Relaxed structures from a DFT study of a single Al adatom on Al(111) with Ge in a quarter of its top layer

They can include metastable forms and reference structures, such as a clean host or a free molecule. Learned potentials proposed many of the starting structures, and made any amorphous part.

A clean slab (Al60Ge4), relaxed in r2SCAN+rVV10 with the first 32 atoms held:
64
Lattice="11.284 0 0 5.642 9.7722 0 0 0 22.4" pbc="T T F"
Al 1.411 0.814 2
Al 4.232 0.814 2
Al 7.053 0.814 2
Al 9.874 0.814 2
Al 2.821 3.257 2
Al 5.642 3.257 2
Al 8.463 3.257 2
Al 11.284 3.257 2
Al 4.232 5.701 2
Al 7.053 5.701 2
Al 9.874 5.701 2
Al 12.695 5.701 2
Al 5.642 8.144 2
Al 8.463 8.144 2
Al 11.284 8.144 2
Al 14.105 8.144 2
Al 2.821 1.629 4.303
Al 5.642 1.629 4.303
Al 8.463 1.629 4.303
Al 11.284 1.629 4.303
Al 4.232 4.072 4.303
Al 7.053 4.072 4.303
Al 9.874 4.072 4.303
Al 12.695 4.072 4.303
Al 5.642 6.515 4.303
Al 8.463 6.515 4.303
Al 11.284 6.515 4.303
Al 14.105 6.515 4.303
Al 7.053 8.958 4.303
Al 9.874 8.958 4.303
Al 12.695 8.958 4.303
Al 15.515 8.958 4.303
Al 4.231 2.443 6.584
Al 7.053 2.449 6.601
Al 9.873 2.443 6.584
Al 12.695 2.449 6.601
Al 5.647 4.883 6.601
Al 8.458 4.883 6.601
Al 11.289 4.883 6.601
Al 14.1 4.883 6.601
Al 7.053 7.329 6.584
Al 9.874 7.335 6.601
Al 12.695 7.329 6.584
Al 15.516 7.335 6.601
Al 8.468 9.769 6.601
Al 11.279 9.769 6.601
Al 14.11 9.769 6.601
Al 16.921 9.769 6.601
Ge 1.411 0.814 8.929
Al 4.232 0.818 8.918
Ge 7.053 0.814 8.929
Al 9.874 0.818 8.918
Al 2.824 3.256 8.918
Al 5.639 3.256 8.918
Al 8.466 3.256 8.918
Al 11.281 3.256 8.918
Ge 4.232 5.701 8.929
Al 7.053 5.704 8.918
Ge 9.874 5.701 8.929
Al 12.695 5.704 8.918
Al 5.645 8.142 8.918
Al 8.46 8.142 8.918
Al 11.287 8.142 8.918
Al 14.102 8.142 8.918

A clean slab (Al60Ge4), relaxed in PBEsol with the first 32 atoms held:
64
Lattice="11.3542 0 0 5.6771 9.833 0 0 0 22.5393" pbc="T T F"
Al 1.419 0.819 2.012
Al 4.258 0.819 2.012
Al 7.096 0.819 2.012
Al 9.935 0.819 2.012
Al 2.839 3.278 2.012
Al 5.677 3.278 2.012
Al 8.516 3.278 2.012
Al 11.354 3.278 2.012
Al 4.258 5.736 2.012
Al 7.096 5.736 2.012
Al 9.935 5.736 2.012
Al 12.774 5.736 2.012
Al 5.677 8.194 2.012
Al 8.516 8.194 2.012
Al 11.354 8.194 2.012
Al 14.193 8.194 2.012
Al 2.838 1.639 4.33
Al 5.677 1.639 4.33
Al 8.516 1.639 4.33
Al 11.354 1.639 4.33
Al 4.258 4.097 4.33
Al 7.096 4.097 4.33
Al 9.935 4.097 4.33
Al 12.774 4.097 4.33
Al 5.677 6.555 4.33
Al 8.516 6.555 4.33
Al 11.354 6.555 4.33
Al 14.193 6.555 4.33
Al 7.096 9.014 4.33
Al 9.935 9.014 4.33
Al 12.774 9.014 4.33
Al 15.612 9.014 4.33
Al 4.258 2.458 6.606
Al 7.096 2.465 6.626
Al 9.935 2.458 6.606
Al 12.774 2.465 6.626
Al 5.683 4.913 6.626
Al 8.51 4.913 6.626
Al 11.36 4.913 6.626
Al 14.187 4.913 6.626
Al 7.096 7.375 6.606
Al 9.935 7.381 6.626
Al 12.774 7.375 6.606
Al 15.612 7.381 6.626
Al 8.521 9.83 6.626
Al 11.349 9.83 6.626
Al 14.199 9.83 6.626
Al 17.026 9.83 6.626
Al 4.258 0.826 8.947
Al 9.935 0.826 8.947
Al 2.844 3.275 8.947
Al 5.671 3.275 8.947
Al 8.521 3.275 8.947
Al 11.349 3.275 8.947
Al 7.096 5.742 8.947
Al 12.774 5.742 8.947
Al 5.683 8.191 8.947
Al 8.51 8.191 8.947
Al 11.36 8.191 8.947
Al 14.187 8.191 8.947
Ge 1.419 0.819 8.959
Ge 7.096 0.819 8.959
Ge 4.258 5.736 8.959
Ge 9.935 5.736 8.959

A clean slab (Al60Ge4), relaxed in RPBE with the first 32 atoms held:
64
Lattice="11.4993 0 0 5.7497 9.9587 0 0 0 22.8274" pbc="T T F"
Al 1.437 0.83 2.038
Al 4.312 0.83 2.038
Al 7.187 0.83 2.038
Al 10.062 0.83 2.038
Al 2.875 3.32 2.038
Al 5.75 3.32 2.038
Al 8.625 3.32 2.038
Al 11.499 3.32 2.038
Al 4.312 5.809 2.038
Al 7.187 5.809 2.038
Al 10.062 5.809 2.038
Al 12.937 5.809 2.038
Al 5.75 8.299 2.038
Al 8.624 8.299 2.038
Al 11.499 8.299 2.038
Al 14.374 8.299 2.038
Al 2.875 1.66 4.385
Al 5.75 1.66 4.385
Al 8.625 1.66 4.385
Al 11.499 1.66 4.385
Al 4.312 4.149 4.385
Al 7.187 4.149 4.385
Al 10.062 4.149 4.385
Al 12.937 4.149 4.385
Al 5.75 6.639 4.385
Al 8.624 6.639 4.385
Al 11.499 6.639 4.385
Al 14.374 6.639 4.385
Al 7.187 9.129 4.385
Al 10.062 9.129 4.385
Al 12.937 9.129 4.385
Al 15.812 9.129 4.385
Al 4.312 2.49 6.676
Al 7.187 2.493 6.703
Al 10.062 2.49 6.676
Al 12.937 2.493 6.703
Al 5.753 4.978 6.703
Al 8.621 4.978 6.703
Al 11.502 4.978 6.703
Al 14.371 4.978 6.703
Al 7.187 7.469 6.676
Al 10.062 7.473 6.703
Al 12.937 7.469 6.676
Al 15.812 7.473 6.703
Al 8.628 9.957 6.703
Al 11.496 9.957 6.703
Al 14.377 9.957 6.703
Al 17.246 9.957 6.703
Al 4.312 0.837 9.038
Al 10.062 0.837 9.038
Al 2.881 3.316 9.038
Al 5.743 3.316 9.038
Al 8.631 3.316 9.038
Al 11.493 3.316 9.038
Al 7.187 5.817 9.038
Al 12.937 5.817 9.038
Al 5.756 8.295 9.038
Al 8.618 8.295 9.038
Al 11.506 8.295 9.038
Al 14.368 8.295 9.038
Ge 1.437 0.83 9.118
Ge 7.187 0.83 9.118
Ge 4.312 5.809 9.118
Ge 10.062 5.809 9.118
